Relaxed crystal structures

CdIn2Se4 (I-4), no spin, relaxed in r2SCAN+rVV10:
{"group": "I-4", "cell": {"a": 5.884, "c": 11.556}, "sites": [["Cd", "2a", 0, 0, 0], ["In", "2b", 0, 0, 0.5], ["In", "2c", 0, 0.5, 0.25], ["Se", "8g", 0.2753, 0.2329, 0.1377]]}

KAgSe (Cmcm), no spin, relaxed in r2SCAN+rVV10:
{"group": "Cmcm", "cell": {"a": 6.455, "b": 8.259, "c": 6.343}, "sites": [["Ag", "4a", 0, 0, 0], ["Se", "4c", 0, 0.2315, 0.25], ["K", "4c", 0, 0.635, 0.25]]}

KAuSe (Cmcm), no spin, relaxed in r2SCAN+rVV10:
{"group": "Cmcm", "cell": {"a": 6.413, "b": 8.103, "c": 6.592}, "sites": [["Au", "4a", 0, 0, 0], ["Se", "4c", 0, 0.2215, 0.25], ["K", "4c", 0, 0.636, 0.25]]}
